Relaxed structures from a DFT study of a free-standing (11-20) film of 10 cation layers cut from wurtzite (P63mc) ZnO; in-plane lattice relaxed, with areas as cut, bare

They can include metastable forms, forms that only their symmetry keeps from distorting, and reference structures, such as a clean host or a free molecule. Many lattices were held, and may come from another functional. Learned potentials proposed many of the starting structures, and made any amorphous part.

A film (20 O and 20 Zn atoms), relaxed in r2SCAN+rVV10 with the lattice free:
40
Lattice="5.2352 -0.0001 0 -0.0001 5.6012 0 0 0 28.5" pbc="T T F"
O 2.001 1.822 6.999
O 4.618 3.76 6.999
Zn 0.173 2.077 7.241
Zn 2.79 3.505 7.241
Zn 2.651 0.885 8.566
O 4.625 0.946 8.617
O 2.007 4.638 8.616
Zn 0.033 4.698 8.565
O 2.015 1.845 10.211
Zn 0.037 1.876 10.249
Zn 2.654 3.711 10.249
O 4.632 3.74 10.212
Zn 2.649 0.921 11.826
O 4.627 0.927 11.842
Zn 0.031 4.665 11.827
O 2.009 4.659 11.842
O 2.009 1.859 13.44
O 4.626 3.727 13.44
Zn 0.032 1.865 13.452
Zn 2.649 3.721 13.452
Zn 2.647 0.92 15.048
Zn 0.029 4.665 15.048
O 4.624 0.926 15.059
O 2.006 4.659 15.059
Zn 0.025 1.864 16.673
O 2.003 1.857 16.657
Zn 2.642 3.721 16.673
O 4.62 3.728 16.657
Zn 2.645 0.909 18.251
O 4.623 0.94 18.287
O 2.006 4.645 18.288
Zn 0.027 4.676 18.251
O 1.997 1.835 19.884
Zn 0.023 1.897 19.934
Zn 2.641 3.684 19.934
O 4.615 3.747 19.883
Zn 2.781 0.702 21.259
Zn 0.163 4.878 21.259
O 4.609 0.96 21.501
O 1.991 4.621 21.501
